Relaxed structures from a DFT study of Se on Sn's site in free-standing monolayer SnSe (puckered)

They can include metastable forms and reference structures, such as a clean host or a free molecule. Learned potentials proposed many of the starting structures, and made any amorphous part.

A slab (Se51Sn49), relaxed in HSE06:
100
Lattice="20.9809 0 0 0 22.5508 0 0 0 19" pbc="T T F"
Se 3.117 1.547 7.38
Sn 20.952 4.496 8.461
Sn 12.604 13.547 8.537
Sn 16.786 13.558 8.545
Sn 8.38 18.023 8.492
Sn 12.57 18.074 8.494
Sn 16.751 0.007 8.582
Sn 12.591 0.067 8.593
Sn 8.465 0.296 8.637
Sn 16.802 4.526 8.629
Sn 0.032 9.04 8.602
Sn 4.21 9.044 8.628
Sn 12.602 9.044 8.605
Sn 16.814 9.013 8.593
Sn 8.408 9.059 8.637
Sn 4.191 13.544 8.59
Sn 8.39 13.519 8.553
Sn -0.002 13.556 8.592
Sn 4.172 18.044 8.6
Sn 16.755 18.095 8.559
Sn 20.941 18.062 8.632
Se 6.147 20.944 8.634
Sn 8.376 4.596 8.713
Sn 12.613 4.581 8.652
Se 10.493 11.652 8.745
Se 10.442 16.192 8.679
Se 14.636 16.189 8.665
Se 10.445 20.82 8.728
Sn 20.891 0.105 8.781
Se 18.9 2.619 8.82
Se 10.482 2.687 8.85
Se 14.691 2.696 8.812
Sn 4.241 4.614 8.777
Se 14.704 7.142 8.795
Se 18.926 7.141 8.776
Se 2.119 7.171 8.83
Se 2.094 11.678 8.797
Se 6.279 11.669 8.792
Se 14.709 11.68 8.756
Se 18.88 11.686 8.766
Se 2.084 16.197 8.794
Se 6.283 16.173 8.752
Se 18.892 16.212 8.761
Se 14.653 20.694 8.756
Se 18.857 20.704 8.77
Se 6.301 7.174 8.889
Se 10.508 7.191 8.853
Se 2.077 20.67 8.899
Se 6.321 2.723 8.99
Sn 4.04 22.356 9.046
Se 2.136 2.735 9.19
Se 0.103 4.81 11.109
Se 8.344 18.521 11.12
Se 16.751 0.385 11.25
Se 16.804 9.41 11.249
Se 8.398 13.926 11.21
Se 12.564 13.969 11.179
Se 16.769 13.99 11.198
Se 12.53 18.432 11.155
Se 16.715 18.376 11.2
Se 8.407 0.425 11.315
Se 12.597 0.422 11.265
Se 12.605 4.93 11.313
Se 16.821 4.911 11.284
Se 4.191 9.443 11.289
Se 8.419 9.476 11.289
Se 12.631 9.459 11.259
Se 20.968 9.452 11.261
Se 4.198 13.955 11.253
Se 20.968 13.955 11.254
Se 4.23 18.471 11.263
Se 20.965 18.472 11.297
Se 20.842 0.184 11.428
Se 4.176 0.466 11.45
Se 4.241 5.002 11.427
Se 8.426 4.971 11.372
Sn 19.003 6.685 11.428
Sn 14.722 11.312 11.428
Sn 18.884 11.311 11.434
Sn 10.526 11.355 11.423
Sn 6.309 15.814 11.424
Sn 10.49 15.822 11.363
Sn 18.848 15.843 11.434
Sn 14.698 15.912 11.351
Sn 14.679 20.247 11.418
Sn 10.46 20.348 11.376
Sn 6.259 20.434 11.384
Sn 18.928 2.171 11.513
Sn 10.53 2.305 11.517
Sn 14.694 2.285 11.476
Sn 2.094 6.766 11.498
Sn 10.515 6.829 11.525
Sn 14.739 6.798 11.469
Sn 2.09 11.313 11.465
Sn 6.301 11.319 11.465
Sn 2.089 15.807 11.459
Sn 18.949 20.498 11.477
Sn 6.291 2.291 11.62
Sn 6.305 6.858 11.576
Sn 2.065 20.271 11.599

A slab (Se51Sn49, charge +2), relaxed in HSE06:
100
Lattice="20.9809 0 0 0 22.5508 0 0 0 19" pbc="T T F"
Sn 4.233 22.52 7.875
Sn 8.425 0.123 8.041
Sn 4.181 18.013 8.04
Sn 8.383 18.019 8.04
Sn 12.557 18.024 8.04
Sn 12.589 0.045 8.058
Sn 16.73 0.035 8.081
Sn 12.627 4.592 8.119
Sn 8.487 4.669 8.123
Sn 4.183 13.536 8.142
Sn 8.377 13.514 8.11
Sn 12.607 13.52 8.127
Sn 16.727 18.03 8.082
Sn 0.011 18.074 8.095
Sn 20.891 0.036 8.249
Se 10.507 2.724 8.248
Se 6.329 2.839 8.17
Sn 16.783 4.551 8.216
Sn 16.82 9.044 8.226
Sn 4.167 9.105 8.187
Sn 8.457 9.144 8.222
Sn 16.823 13.56 8.203
Sn 20.975 13.557 8.166
Se 2.12 20.76 8.215
Se 6.294 20.757 8.201
Se 10.448 20.755 8.209
Se 2.211 2.68 8.265
Se 14.68 2.692 8.308
Sn 20.88 4.668 8.269
Sn 4.338 4.812 8.295
Se 6.216 7.138 8.327
Se 10.513 7.24 8.336
Sn 0.008 9.069 8.265
Sn 12.651 9.101 8.256
Se 10.447 11.58 8.329
Se 6.285 16.149 8.257
Se 14.611 16.112 8.269
Se 2.084 16.173 8.315
Se 10.452 16.173 8.295
Se 18.897 16.218 8.303
Se 14.663 20.706 8.259
Se 18.838 20.706 8.28
Se 18.907 2.672 8.361
Se 18.944 7.121 8.431
Se 2.117 7.175 8.403
Se 14.72 7.184 8.386
Se 2.072 11.667 8.391
Se 6.279 11.665 8.365
Se 14.723 11.665 8.354
Se 18.891 11.655 8.392
Se 2.427 2.043 10.463
Se 4.271 0.591 10.617
Se 12.553 0.408 10.741
Se 8.376 0.515 10.717
Se 4.213 18.441 10.711
Se 16.675 18.356 10.732
Se 8.348 18.481 10.722
Se 12.518 18.468 10.706
Se 16.719 0.419 10.758
Sn 6.479 2.553 10.832
Se 12.587 4.943 10.803
Se 8.398 4.956 10.829
Se 4.197 13.938 10.808
Se 8.386 13.923 10.777
Se 12.554 13.889 10.776
Se 20.965 13.964 10.832
Se 0.076 18.539 10.771
Se 20.783 0.175 10.921
Sn 10.537 2.331 10.924
Se 0.048 4.878 10.915
Se 16.79 4.882 10.895
Se 0.004 9.425 10.932
Se 4.194 9.438 10.86
Se 8.383 9.423 10.881
Se 12.61 9.447 10.922
Se 16.802 9.417 10.886
Se 16.796 13.995 10.86
Sn 6.296 15.816 10.939
Sn 6.29 20.293 10.859
Sn 14.671 20.272 10.936
Sn 2.148 20.369 10.887
Sn 10.478 20.374 10.877
Sn 18.844 2.21 11.035
Sn 14.657 2.289 10.981
Se 4.239 4.954 10.957
Sn 6.303 6.87 11.027
Sn 10.552 6.855 11.014
Sn 10.5 11.347 11.03
Sn 2.103 15.808 11
Sn 10.498 15.773 10.974
Sn 14.701 15.886 10.966
Sn 18.879 15.88 10.983
Sn 18.968 20.426 10.974
Sn 18.916 6.739 11.125
Sn 2.096 6.813 11.086
Sn 14.719 6.79 11.068
Sn 2.1 11.326 11.075
Sn 6.295 11.32 11.053
Sn 14.717 11.324 11.052
Sn 18.895 11.309 11.08

A slab (Se51Sn49, charge +1, net moment 1 μB), relaxed in HSE06:
100
Lattice="20.9809 0 0 0 22.5508 0 0 0 19" pbc="T T F"
Se 1.556 2.291 7.663
Se 6.471 20.676 7.901
Sn 20.933 22.496 7.912
Sn 20.767 4.542 8.017
Sn 8.565 0.121 8.14
Sn 4.162 17.966 8.089
Sn 12.647 0.029 8.239
Sn 12.639 4.637 8.236
Sn 16.721 4.581 8.18
Sn 16.713 22.409 8.169
Se 18.733 2.676 8.284
Sn 8.467 4.673 8.346
Sn 0.031 9.04 8.309
Sn 4.2 8.98 8.338
Sn 16.798 9.138 8.35
Sn 4.194 13.501 8.345
Sn 0.016 18.115 8.28
Sn 8.391 18.096 8.35
Sn 16.813 18.092 8.337
Se 10.564 2.75 8.39
Se 14.655 2.686 8.361
Se 18.858 7.218 8.421
Sn 8.39 9.082 8.401
Sn 12.597 9.147 8.393
Sn 8.38 13.473 8.383
Sn 0.01 13.56 8.358
Sn 16.784 13.626 8.415
Sn 12.536 17.951 8.382
Se 18.595 20.37 8.39
Se 10.532 20.718 8.429
Se 2.206 20.895 8.36
Sn 4.228 0.296 8.469
Se 6.433 2.717 8.506
Se 2.097 7.149 8.483
Se 6.273 7.09 8.545
Se 10.513 7.222 8.546
Se 14.699 7.266 8.494
Se 2.101 11.657 8.522
Se 18.882 11.72 8.549
Sn 12.59 13.656 8.515
Se 2.099 16.163 8.459
Se 6.304 16.216 8.49
Se 18.959 16.229 8.503
Se 14.608 20.605 8.451
Sn 4.218 4.425 8.622
Se 6.263 11.626 8.563
Se 10.422 11.598 8.574
Se 14.683 11.755 8.603
Se 14.5 16.008 8.584
Se 10.392 16.152 8.674
Se 2.709 2.32 9.71
Sn 6.134 20.228 10.358
Se 20.759 0.178 10.571
Se 0.035 4.785 10.693
Se 16.747 0.388 10.824
Se 8.572 0.461 10.827
Se 4.183 18.582 10.757
Se 12.63 0.403 10.913
Sn 18.902 2.205 10.941
Se 12.644 4.942 10.932
Se 16.794 4.877 10.876
Se 0.083 18.589 10.92
Sn 14.759 2.319 11.02
Se 8.442 4.891 11.047
Se 4.168 9.34 11.027
Se 16.809 9.434 11.035
Se 20.968 9.4 10.994
Se 4.178 13.937 11.009
Se 0.043 13.972 11.028
Se 16.638 18.255 11.004
Se 12.503 18.476 11.031
Se 8.164 18.82 11.049
Sn 18.985 20.513 11.049
Sn 2.026 20.592 11.032
Sn 6.558 2.291 11.149
Sn 10.62 2.372 11.051
Sn 2.071 6.718 11.14
Sn 18.987 6.661 11.057
Sn 14.763 6.815 11.139
Se 8.37 9.39 11.075
Se 12.62 9.452 11.079
Se 8.302 13.887 11.059
Se 16.848 14.031 11.079
Sn 2.097 15.814 11.144
Sn 14.69 20.235 11.147
Sn 10.607 20.553 11.119
Se 4.29 5.007 11.243
Sn 10.552 6.808 11.198
Sn 6.33 6.864 11.223
Sn 2.089 11.241 11.191
Sn 6.275 11.23 11.24
Sn 10.508 11.337 11.244
Sn 18.904 11.298 11.21
Se 12.46 13.85 11.191
Sn 6.252 15.79 11.181
Sn 18.921 15.907 11.191
Se 4.948 22.344 11.151
Sn 14.719 11.32 11.264
Sn 10.448 15.692 11.337
Sn 14.761 15.936 11.256

A slab (Se51Sn49, charge +1, net moment 1 μB), relaxed in HSE06:
100
Lattice="20.9809 0 0 0 22.5508 0 0 0 19" pbc="T T F"
Sn 4.169 22.459 7.893
Sn 8.427 4.606 8.034
Sn 4.305 4.761 8.026
Sn 8.375 0.111 8.072
Sn 12.542 0.052 8.08
Sn 16.69 0.08 8.062
Sn 12.589 4.567 8.107
Sn 12.631 9.049 8.146
Sn 4.199 9.105 8.122
Sn 8.446 9.122 8.117
Sn 20.974 9.057 8.148
Sn 4.183 13.548 8.134
Sn 20.954 13.542 8.138
Sn 8.409 13.561 8.134
Sn 12.62 13.556 8.144
Sn 16.779 13.551 8.14
Sn 4.172 18.027 8.107
Sn 8.371 18.045 8.105
Sn 20.958 18.031 8.078
Sn 12.545 18.101 8.111
Sn 16.738 18.073 8.12
Se 18.855 20.74 8.08
Se 2.253 2.795 8.193
Se 6.306 2.774 8.205
Sn 16.803 4.515 8.187
Sn 20.911 4.613 8.183
Sn 16.806 9.006 8.163
Se 10.486 2.687 8.272
Se 14.675 2.669 8.323
Se 2.087 7.215 8.334
Se 10.519 7.202 8.323
Se 6.339 7.264 8.306
Se 2.078 11.677 8.347
Se 6.292 11.697 8.336
Se 10.525 11.695 8.342
Se 2.064 16.178 8.334
Se 6.281 16.168 8.32
Se 10.459 16.213 8.346
Se 14.645 16.226 8.308
Se 18.854 16.205 8.339
Se 2.07 20.683 8.332
Se 6.254 20.728 8.252
Se 14.65 20.719 8.29
Se 10.428 20.751 8.29
Sn 20.952 0.044 8.424
Se 18.922 2.629 8.422
Se 14.717 7.14 8.353
Se 18.919 7.113 8.382
Se 14.698 11.673 8.366
Se 18.857 11.684 8.365
Se 2.225 1.935 10.375
Se 4.146 0.539 10.568
Se 16.714 0.362 10.75
Se 8.319 0.5 10.729
Se 8.388 4.931 10.718
Se 4.248 5.009 10.682
Sn 18.873 20.33 10.684
Se 12.539 0.415 10.751
Se 0.06 4.873 10.821
Se 12.586 4.912 10.78
Se 4.205 9.44 10.794
Se 12.605 9.413 10.817
Se 16.793 9.394 10.824
Se 20.969 9.426 10.819
Se 8.424 9.465 10.788
Se 4.176 13.942 10.807
Se 8.398 13.934 10.802
Se 20.959 13.933 10.806
Se 12.599 13.973 10.811
Se 16.757 13.973 10.806
Se 4.192 18.412 10.773
Se 8.327 18.504 10.778
Se 12.521 18.503 10.775
Se 16.729 18.471 10.804
Se 20.932 18.515 10.763
Sn 10.452 2.327 10.946
Sn 6.334 2.513 10.873
Se 16.797 4.873 10.852
Sn 6.252 20.302 10.914
Sn 14.628 2.277 10.986
Sn 2.113 6.799 11
Sn 10.508 6.805 10.982
Sn 14.707 6.768 11.025
Sn 6.297 6.86 10.975
Sn 2.09 11.295 11.017
Sn 6.311 11.311 11.007
Sn 10.519 11.318 11.014
Sn 14.706 11.27 11.035
Sn 18.877 11.284 11.034
Sn 2.084 15.782 11.004
Sn 6.287 15.807 10.995
Sn 10.492 15.805 11.016
Sn 18.862 15.808 11.012
Sn 14.688 15.863 10.979
Sn 2.1 20.312 11.004
Sn 10.443 20.395 10.961
Sn 14.613 20.366 10.969
Sn 18.791 2.172 11.089
Sn 18.939 6.719 11.057
Se 20.546 22.461 11.107

A slab (Se51Sn49, charge +1, net moment 1 μB), relaxed in HSE06:
100
Lattice="20.9809 0 0 0 22.5508 0 0 0 19" pbc="T T F"
Se 2.103 3.149 7.593
Se 2.065 7.344 7.596
Sn 4.38 4.789 7.905
Sn 20.806 4.769 7.952
Sn 4.345 9.231 7.955
Sn 20.821 9.261 7.981
Sn 8.37 4.484 8.244
Sn 8.525 9.161 8.201
Sn 4.184 13.671 8.24
Sn 12.625 4.529 8.304
Sn 16.862 4.471 8.317
Se 6.366 7.329 8.263
Se 18.793 7.36 8.327
Sn 12.603 9.025 8.265
Sn 16.665 9.173 8.253
Se 2.089 11.791 8.349
Sn 8.442 13.558 8.318
Sn 0.003 13.705 8.3
Sn 8.355 18.151 8.348
Se 6.431 20.573 8.286
Sn 8.47 22.525 8.275
Sn 12.639 0.041 8.404
Se 10.508 7.169 8.446
Se 6.23 11.673 8.356
Se 18.92 11.728 8.428
Sn 12.587 13.679 8.395
Sn 16.73 13.65 8.405
Sn 4.21 18.122 8.359
Sn 16.777 22.436 8.449
Sn 4.018 0.128 8.547
Se 6.172 2.686 8.508
Se 10.493 2.653 8.49
Se 14.735 2.661 8.547
Se 14.706 7.161 8.478
Se 10.482 11.689 8.472
Se 14.678 11.767 8.534
Se 6.321 16.231 8.537
Sn 12.567 17.917 8.465
Sn 16.85 18.172 8.476
Sn 20.964 18.162 8.473
Sn 0.11 0.089 8.644
Se 19.044 2.675 8.627
Se 14.632 16.028 8.589
Se 10.439 16.068 8.57
Se 2.109 16.243 8.552
Se 18.886 16.227 8.631
Se 10.566 20.685 8.578
Se 18.721 20.476 8.723
Se 2.101 20.603 8.684
Se 14.636 20.632 8.687
Se 2.066 1.904 9.585
Sn 2.102 7.105 10.124
Se 3.95 5.244 10.55
Se 0.248 5.271 10.599
Se 3.912 9.144 10.668
Se 0.276 9.179 10.682
Se 8.312 4.972 10.877
Se 16.882 4.984 10.948
Sn 6.254 6.934 10.939
Se 12.595 9.41 10.93
Se 8.371 9.464 10.882
Se 16.777 9.511 10.94
Se 4.194 13.94 10.924
Sn 6.277 20.374 10.88
Se 8.391 0.387 10.955
Se 12.582 4.922 10.969
Sn 18.931 6.951 10.999
Sn 2.104 11.282 10.981
Sn 6.416 11.402 11.006
Se 8.251 13.729 11.022
Se 0.053 13.953 10.99
Se 8.405 18.485 11.049
Se 16.785 0.437 11.096
Se 12.598 0.5 11.056
Sn 10.46 6.794 11.115
Sn 14.718 6.788 11.147
Sn 10.547 11.332 11.141
Sn 18.745 11.462 11.071
Se 16.906 13.809 11.109
Se 12.497 13.865 11.091
Se 16.592 18.199 11.146
Se 12.511 18.284 11.149
Se 4.312 18.475 11.055
Sn 6.292 2.185 11.176
Sn 10.498 2.333 11.164
Sn 14.713 2.356 11.227
Sn 14.62 11.333 11.188
Sn 10.458 15.711 11.219
Sn 2.118 15.836 11.204
Sn 6.258 15.794 11.194
Se 0.022 18.417 11.161
Sn 10.5 20.305 11.248
Se 4.566 22.526 11.201
Se 20.757 0.011 11.305
Sn 18.954 2.151 11.305
Sn 18.947 15.831 11.283
Sn 14.736 15.855 11.253
Sn 14.655 20.142 11.348
Sn 2.103 20.311 11.354
Sn 18.95 20.4 11.407

A slab (Se51Sn49), relaxed in HSE06:
100
Lattice="20.9809 0 0 0 22.5508 0 0 0 19" pbc="T T F"
Sn 8.396 13.53 7.944
Sn 12.637 13.544 7.933
Sn 12.553 18.049 7.941
Sn 4.194 0.006 8.004
Sn 12.571 0.075 8.042
Sn 8.437 9.101 7.986
Sn 12.628 9.057 8.021
Sn 4.172 13.552 7.989
Sn 16.798 13.576 7.981
Sn 20.967 13.578 8.012
Sn 8.379 18.046 7.968
Sn 4.172 18.071 8.007
Sn 16.75 18.075 7.977
Sn 20.963 18.114 8.038
Sn 16.734 0.005 8.064
Sn 8.397 0.135 8.054
Sn 8.412 4.623 8.055
Sn 12.612 4.568 8.06
Sn -0.002 9.036 8.092
Sn 16.847 8.984 8.069
Sn 4.189 9.08 8.054
Se 10.496 11.667 8.127
Se 10.443 16.184 8.142
Se 14.601 16.162 8.103
Sn 20.871 0.007 8.206
Se 10.496 2.714 8.248
Sn 16.807 4.54 8.171
Sn 4.235 4.689 8.159
Se 6.315 7.232 8.227
Se 10.524 7.201 8.229
Se 2.075 11.685 8.217
Se 6.27 11.682 8.174
Se 14.74 11.666 8.166
Se 18.878 11.713 8.221
Se 2.085 16.22 8.204
Se 6.278 16.195 8.16
Se 18.896 16.23 8.185
Se 18.791 20.635 8.212
Se 14.639 20.712 8.202
Se 6.285 20.765 8.21
Se 10.44 20.779 8.201
Se 14.687 2.678 8.294
Se 6.293 2.779 8.285
Se 2.079 7.212 8.34
Se 14.731 7.168 8.264
Se 2.103 20.746 8.272
Se 18.908 2.674 8.421
Sn 20.97 4.549 8.357
Se 18.967 7.061 8.352
Se 2.265 2.654 8.697
Se 8.427 9.499 10.639
Se 8.388 13.921 10.608
Se 12.579 13.908 10.584
Se 16.772 14.004 10.638
Se 16.651 18.315 10.621
Se 8.386 18.436 10.647
Se 12.512 18.434 10.61
Se 4.376 0.37 10.739
Se 12.557 0.41 10.713
Se 16.698 0.355 10.742
Se 8.399 0.495 10.722
Se 8.412 4.985 10.719
Se 12.601 4.961 10.723
Se 16.806 9.446 10.707
Se 4.205 9.486 10.712
Se 12.616 9.477 10.673
Se 20.96 9.488 10.743
Se 4.19 13.949 10.652
Se 20.97 13.972 10.674
Se 4.216 18.423 10.68
Se 0.015 18.485 10.71
Se 16.778 4.927 10.829
Se 4.282 5.147 10.776
Sn 14.709 11.336 10.843
Sn 6.327 11.351 10.85
Sn 10.532 11.382 10.809
Sn 6.294 15.804 10.825
Sn 10.512 15.758 10.809
Sn 14.705 15.902 10.789
Sn 6.317 20.237 10.845
Se 20.707 0.078 10.853
Se 2.666 2.024 10.912
Sn 10.516 2.339 10.916
Sn 6.394 2.421 10.94
Sn 10.519 6.849 10.899
Sn 14.711 6.82 10.943
Sn 6.344 6.962 10.916
Sn 2.09 11.355 10.89
Sn 18.874 11.354 10.893
Sn 2.092 15.825 10.867
Sn 18.859 15.865 10.852
Sn 14.662 20.233 10.862
Sn 2.091 20.318 10.93
Sn 10.487 20.343 10.852
Sn 18.91 20.427 10.925
Sn 14.654 2.273 10.951
Se 0.043 4.953 10.966
Sn 18.911 6.778 11.045
Sn 2.13 6.898 11.022
Sn 18.846 2.114 11.067

A slab (Se51Sn49), relaxed in HSE06:
100
Lattice="20.9809 0 0 0 22.5508 0 0 0 19" pbc="T T F"
Se 2.093 3.239 7.249
Sn 4.409 4.806 7.756
Sn 20.76 4.799 7.76
Sn 8.381 4.486 8.081
Sn 12.592 4.545 8.134
Sn 16.799 4.484 8.093
Se 2.096 7.37 8.139
Sn 4.225 9.218 8.099
Sn 20.948 9.22 8.104
Sn 12.591 0.012 8.244
Se 6.219 2.667 8.207
Se 18.955 2.659 8.222
Se 6.388 7.36 8.237
Se 18.788 7.363 8.248
Sn 8.475 9.167 8.234
Sn 16.704 9.169 8.243
Sn 8.447 22.441 8.153
Sn 16.735 22.441 8.165
Sn 0.135 0.065 8.297
Sn 4.066 0.062 8.288
Se 14.682 2.648 8.32
Se 10.501 2.65 8.311
Sn 12.591 9.105 8.32
Sn 4.204 13.635 8.311
Sn 20.975 13.637 8.316
Sn 0.028 18.111 8.345
Sn 4.17 18.108 8.337
Sn 8.297 18.158 8.349
Se 10.512 7.215 8.387
Se 14.67 7.215 8.393
Se 2.098 11.749 8.423
Sn 8.374 13.72 8.425
Sn 16.81 13.728 8.432
Sn 12.593 17.916 8.448
Sn 16.882 18.162 8.367
Se 6.556 20.366 8.43
Se 18.629 20.37 8.447
Se 6.333 11.777 8.491
Se 18.846 11.78 8.499
Se 2.099 16.204 8.539
Se 2.098 20.587 8.455
Se 10.546 20.647 8.487
Se 14.635 20.645 8.495
Se 10.684 11.97 8.646
Se 14.498 11.974 8.646
Se 6.28 16.214 8.555
Se 18.898 16.216 8.566
Se 10.812 15.773 8.718
Se 14.378 15.782 8.732
Se 2.105 1.861 9.146
Sn 12.592 13.76 9.236
Se 0.045 4.955 10.409
Se 4.152 4.957 10.405
Se 8.332 4.898 10.734
Se 16.846 4.898 10.745
Se 8.384 0.473 10.776
Se 16.793 0.468 10.79
Se 12.589 4.906 10.802
Sn 2.098 6.798 10.771
Se -0.001 9.423 10.793
Se 4.2 9.421 10.788
Se 4.48 0.036 10.918
Se 20.706 0.04 10.929
Se 12.587 0.453 10.887
Sn 18.942 2.249 10.913
Sn 6.236 2.254 10.899
Sn 6.209 6.777 10.876
Sn 18.971 6.775 10.886
Se 8.41 9.436 10.892
Se 16.767 9.439 10.902
Sn 10.48 2.334 10.989
Sn 14.696 2.331 10.997
Sn 10.443 6.747 11.028
Sn 14.735 6.747 11.034
Se 12.589 9.414 11.014
Se 0.022 13.944 10.99
Se 4.18 13.943 10.985
Se 8.616 18.189 10.99
Se 16.564 18.197 11.009
Se 0.002 18.492 11.004
Se 4.204 18.492 10.996
Sn 2.1 11.279 11.071
Sn 6.29 11.275 11.129
Sn 18.89 11.277 11.137
Se 8.319 13.977 11.109
Se 16.861 13.979 11.118
Se 12.586 18.454 11.082
Sn 6.25 20.451 11.128
Sn 18.938 20.454 11.143
Sn 2.103 15.829 11.2
Sn 6.224 15.869 11.233
Sn 18.96 15.87 11.242
Sn 10.48 20.279 11.165
Sn 14.692 20.282 11.173
Sn 2.104 20.37 11.153
Sn 10.521 11.302 11.305
Sn 14.655 11.304 11.306
Sn 10.334 15.893 11.42
Sn 14.849 15.899 11.433
Se 12.588 13.751 11.751

A slab (Se51Sn49, charge -1, net moment 1 μB), relaxed in HSE06:
100
Lattice="20.9809 0 0 0 22.5508 0 0 0 19" pbc="T T F"
Sn 4.188 13.58 7.633
Sn 8.399 13.563 7.601
Sn 12.614 13.573 7.551
Sn 16.782 13.569 7.566
Sn 20.977 13.57 7.599
Se 14.683 16.155 7.641
Sn 12.585 18.084 7.627
Sn 16.805 18.086 7.609
Sn 4.196 9.026 7.717
Sn 8.397 9.04 7.687
Sn 12.577 8.977 7.668
Sn 16.79 8.996 7.666
Sn 20.967 9.003 7.695
Se 10.49 11.679 7.726
Se 14.689 11.67 7.717
Se 18.902 11.659 7.732
Se 10.457 16.216 7.733
Se 18.901 16.191 7.722
Sn 0.002 18.136 7.678
Sn 8.38 18.126 7.693
Sn 12.564 0.038 7.806
Sn 16.789 0.029 7.784
Sn 4.107 0.144 7.778
Se 2.124 2.581 7.784
Sn 0.103 4.41 7.813
Sn 16.819 4.485 7.822
Se 2.103 11.691 7.788
Se 6.283 11.691 7.785
Se 2.106 16.235 7.808
Se 6.291 16.228 7.822
Sn 4.2 18.153 7.771
Sn 0.041 0.099 7.942
Sn 4.086 4.436 7.893
Sn 12.513 4.503 7.86
Se 2.105 7.136 7.927
Se 10.464 7.119 7.913
Se 14.686 7.103 7.879
Se 18.881 7.137 7.893
Se 6.308 7.187 7.931
Se 2.081 20.691 7.926
Se 10.48 20.709 7.919
Se 14.669 20.712 7.854
Se 18.86 20.705 7.859
Sn 8.313 0.044 8.04
Se 18.931 2.586 7.986
Se 14.669 2.657 7.971
Sn 8.243 4.452 7.987
Se 10.403 2.63 8.103
Se 6.231 20.72 8.176
Se 6.12 2.602 8.343
Se 12.601 13.935 10.206
Se 16.791 13.932 10.222
Se 8.427 9.515 10.33
Se 12.605 9.464 10.303
Se 16.772 9.476 10.305
Se 20.969 9.465 10.347
Se 4.191 13.949 10.302
Se 8.41 13.928 10.268
Se 20.962 13.941 10.261
Sn 14.708 15.922 10.32
Se 12.63 18.326 10.286
Se 16.738 18.311 10.263
Se 20.958 18.413 10.341
Se 4.192 9.501 10.362
Sn 10.535 11.391 10.397
Sn 14.692 11.366 10.391
Sn 18.851 11.374 10.401
Sn 10.531 15.82 10.394
Sn 18.867 15.853 10.385
Se 8.47 18.37 10.373
Se 4.339 22.496 10.444
Se 12.619 0.361 10.479
Se 16.753 0.372 10.457
Se 0.006 4.931 10.473
Se 12.587 4.95 10.498
Se 16.788 4.905 10.465
Sn 2.08 11.366 10.455
Sn 6.307 11.378 10.455
Sn 2.076 15.847 10.46
Sn 6.302 15.814 10.468
Se 4.181 18.364 10.454
Sn 14.701 20.178 10.502
Sn 18.991 20.441 10.548
Se 20.848 0.145 10.587
Sn 14.695 2.273 10.634
Se 8.376 5.02 10.593
Se 4.244 5.132 10.564
Sn 10.485 6.849 10.601
Sn 14.699 6.801 10.561
Sn 18.916 6.769 10.577
Sn 1.98 6.88 10.611
Sn 6.322 6.969 10.628
Sn 2.116 20.352 10.606
Sn 10.446 20.413 10.596
Se 8.528 0.167 10.682
Sn 18.94 2.141 10.666
Sn 10.459 2.134 10.765
Sn 6.365 20.146 10.818
Sn 5.714 2.697 11.099
Se 3.259 1.765 11.449

A slab (Se51Sn49, charge -1, net moment 1 μB), relaxed in HSE06:
100
Lattice="20.9809 0 0 0 22.5508 0 0 0 19" pbc="T T F"
Se 1.473 2.358 7.575
Sn 20.903 22.514 7.973
Sn 20.694 4.541 8.052
Sn 8.508 0.004 8.327
Sn 16.672 4.59 8.312
Sn 0.046 18.121 8.329
Sn 4.218 18.099 8.303
Se 6.477 20.617 8.261
Sn 16.682 22.411 8.258
Sn 12.6 0.004 8.368
Se 18.676 2.675 8.389
Sn 12.582 4.613 8.434
Sn 0.039 9.032 8.426
Sn 4.198 13.528 8.44
Sn 0.033 13.569 8.436
Sn 12.567 17.893 8.394
Sn 8.391 18.075 8.385
Sn 16.828 18.1 8.387
Se 18.609 20.412 8.437
Se 2.177 20.906 8.424
Sn 4.24 0.27 8.492
Se 14.627 2.704 8.537
Sn 8.459 4.646 8.529
Sn 4.203 8.985 8.476
Sn 8.382 9.083 8.537
Sn 16.781 9.139 8.48
Sn 12.584 9.154 8.526
Sn 8.373 13.501 8.473
Sn 12.602 13.637 8.526
Sn 16.811 13.599 8.46
Se 14.588 20.601 8.541
Se 10.528 2.722 8.628
Se 2.11 7.142 8.616
Se 18.853 7.244 8.575
Se 2.107 11.677 8.642
Se 18.921 11.715 8.643
Se 14.583 16.009 8.61
Se 10.451 16.073 8.627
Se 2.138 16.233 8.563
Se 6.279 16.232 8.581
Se 18.967 16.246 8.551
Se 10.545 20.667 8.555
Se 6.461 2.702 8.724
Sn 4.26 4.41 8.691
Se 6.298 7.141 8.749
Se 10.518 7.254 8.731
Se 14.672 7.273 8.667
Se 6.255 11.646 8.695
Se 10.435 11.656 8.692
Se 14.729 11.74 8.688
Se 2.664 2.347 9.598
Se 20.769 0.221 10.619
Se 0.02 4.744 10.714
Sn 6.291 20.367 10.841
Se 16.725 0.358 10.903
Se 8.518 0.325 11.021
Se 12.623 0.398 11.028
Sn 18.887 2.182 11.038
Se 16.785 4.911 10.985
Se 16.68 18.299 11.047
Se 0.075 18.597 10.962
Se 4.21 18.634 10.957
Se 12.624 4.943 11.107
Se 0.004 9.419 11.091
Se 4.151 9.376 11.144
Se 16.826 9.456 11.146
Se 8.308 13.946 11.131
Se 0.049 14.014 11.088
Se 4.175 13.982 11.09
Se 16.881 14.027 11.113
Se 12.559 18.367 11.053
Se 8.411 18.469 11.072
Sn 18.991 20.527 11.09
Sn 2.068 20.572 11.096
Se 4.675 0.022 11.183
Sn 14.717 2.274 11.189
Se 8.463 4.961 11.197
Sn 18.999 6.633 11.19
Se 8.379 9.446 11.193
Se 12.631 9.522 11.19
Se 12.527 13.886 11.193
Sn 2.113 15.875 11.228
Sn 18.936 15.924 11.226
Sn 14.692 20.201 11.216
Sn 10.542 20.3 11.226
Sn 10.572 2.269 11.268
Se 4.28 4.964 11.314
Sn 2.05 6.644 11.253
Sn 14.741 6.808 11.305
Sn 2.088 11.268 11.306
Sn 18.921 11.306 11.301
Sn 14.735 11.365 11.347
Sn 6.263 15.848 11.254
Sn 10.463 15.767 11.291
Sn 14.756 15.887 11.276
Sn 6.47 2.166 11.361
Sn 6.32 6.843 11.425
Sn 10.533 6.824 11.385
Sn 6.261 11.255 11.358
Sn 10.509 11.382 11.354
